Relaxed structures: Al0.1875Ga0.8125N/Al0.4375Ga0.5625N on Al0.1875Ga0.8125N(10−10)

Each layer is strained to the substrate's lattice, and an alloy is one quasirandom cell.

Bulk Al0.4375Ga0.5625N, strained in its (10-10) plane (7 Al, 9 Ga and 16 N atoms), relaxed in r2SCAN+rVV10:
32
Lattice="10.284 0 0 0 6.334 0 0 -3.167 5.4226" pbc="T T T"
N 0.691 1.55 0.889
Al 3.836 1.582 0.902
N 5.745 1.619 0.927
Ga 9.006 1.586 0.905
N 5.813 4.716 0.929
Ga 8.994 4.745 0.91
N 0.675 4.785 0.931
Ga 3.854 4.752 0.909
Al 1.301 0.004 1.807
N 3.206 0.035 1.819
Ga 6.405 0.008 1.81
N 8.355 0.004 1.805
N 3.249 3.133 1.824
Ga 1.294 3.165 1.813
Al 6.409 3.159 1.812
N 8.324 3.16 1.841
N 0.703 -0.037 3.603
Al 3.823 -0.005 3.615
N 5.721 -0.002 3.623
Ga 9.02 -0.006 3.618
N 0.612 3.207 3.639
Al 3.85 3.173 3.617
N 5.749 3.169 3.583
Al 8.992 3.17 3.611
Al 1.298 -1.59 4.516
N 3.218 -1.589 4.513
Ga 6.405 -1.584 4.517
N 8.367 -1.616 4.493
Ga 1.292 1.594 4.512
N 3.254 1.59 4.474
Ga 6.415 1.584 4.507
N 8.383 1.613 4.488

A superlattice of the two layers (20 Al, 44 Ga and 64 N atoms), relaxed in r2SCAN:
128
Lattice="10.284 0 0 0 6.334 0 0 0 21.8101" pbc="T T T"
N 0.721 1.588 0.915
Ga 3.821 1.587 0.902
N 5.774 1.581 0.912
Ga 9.032 1.581 0.906
Ga 3.836 4.746 0.916
N 5.787 4.753 0.918
Ga 9.018 4.752 0.914
N 0.697 4.746 0.969
Al 1.281 0.005 1.821
N 3.168 0 1.818
Ga 6.428 0.003 1.824
N 8.378 0.004 1.823
Al 1.293 3.162 1.827
Ga 6.416 3.163 1.828
N 8.368 3.162 1.815
N 3.189 3.166 1.868
N 0.678 0.003 3.613
Ga 3.846 0 3.643
N 0.671 3.164 3.61
Al 3.844 3.166 3.646
N 5.739 3.167 3.65
Ga 9.009 3.166 3.646
N 5.794 0 3.651
Ga 9.009 0.001 3.653
N 3.246 1.618 4.546
N 3.246 4.715 4.547
Ga 1.296 1.586 4.564
Ga 6.416 1.589 4.566
N 8.372 1.586 4.568
Ga 1.295 4.748 4.56
Ga 6.416 4.745 4.566
N 8.373 4.748 4.567
N 0.7 1.582 6.43
Ga 3.837 1.583 6.402
N 5.785 1.583 6.398
Ga 9.021 1.582 6.396
N 0.702 4.753 6.43
Ga 3.835 4.752 6.406
N 5.784 4.751 6.399
Ga 9.022 4.753 6.396
Al 1.293 0.001 7.302
Ga 6.417 0 7.318
N 8.366 0 7.307
Al 1.282 3.166 7.303
N 3.168 3.164 7.316
Ga 6.428 3.167 7.306
N 8.376 3.167 7.302
N 3.189 0.003 7.356
N 0.671 0.004 9.081
Al 3.839 0.006 9.138
N 5.734 0.001 9.141
Ga 9.008 0.003 9.134
N 0.679 3.163 9.095
Ga 3.844 3.161 9.142
N 5.79 3.167 9.13
Ga 9.007 3.164 9.132
Ga 1.302 1.577 10.042
N 8.359 1.584 10.05
Ga 1.291 4.757 10.032
N 3.242 4.788 10.031
Ga 6.414 4.753 10.048
N 8.369 4.75 10.044
N 3.262 1.545 10.082
Ga 6.403 1.582 10.059
N 0.667 1.549 11.891
Al 3.844 1.58 11.884
N 5.748 1.623 11.896
Ga 8.992 1.591 11.881
N 5.805 4.713 11.892
Ga 8.99 4.743 11.879
N 0.672 4.788 11.881
Ga 3.849 4.756 11.879
Al 1.296 0 12.776
N 3.201 0.036 12.793
Ga 6.398 0.005 12.774
N 8.347 0.002 12.772
N 3.243 3.133 12.791
Ga 1.288 3.17 12.779
Al 6.404 3.162 12.781
N 8.317 3.165 12.818
N 5.741 3.169 14.549
N 0.607 3.209 14.609
Al 3.842 3.174 14.584
Al 8.987 3.172 14.582
N 0.696 6.294 14.571
Al 3.816 6.328 14.586
N 5.715 6.332 14.588
Ga 9.012 6.328 14.586
N 3.248 1.59 15.441
Ga 1.285 1.592 15.479
Ga 6.409 1.584 15.471
N 8.379 1.615 15.458
Al 1.292 4.744 15.487
N 3.211 4.744 15.478
Ga 6.399 4.75 15.481
N 8.362 4.718 15.464
N 5.808 1.548 17.316
N 0.671 1.617 17.325
Ga 3.848 1.584 17.298
Ga 8.988 1.579 17.303
N 0.686 4.717 17.283
Al 3.83 4.749 17.286
N 5.738 4.786 17.314
Ga 9 4.753 17.297
Al 1.295 3.172 18.2
N 3.201 3.205 18.201
Ga 6.398 3.175 18.197
N 8.348 3.171 18.198
Ga 1.288 6.331 18.211
N 3.243 6.296 18.208
Al 6.403 6.324 18.197
N 8.319 6.327 18.233
N 0.607 0.035 20.043
Al 3.846 0 19.997
N 5.745 0.001 19.963
Al 8.989 0.001 20.001
N 0.694 3.133 19.995
Al 3.82 3.166 19.993
N 5.72 3.165 20.014
Ga 9.014 3.164 20.011
N 3.195 1.579 20.846
N 8.375 1.548 20.885
Al 1.287 1.58 20.909
Ga 6.412 1.578 20.894
Ga 1.29 4.754 20.917
N 3.251 4.754 20.861
Ga 6.411 4.755 20.895
N 8.382 4.784 20.885
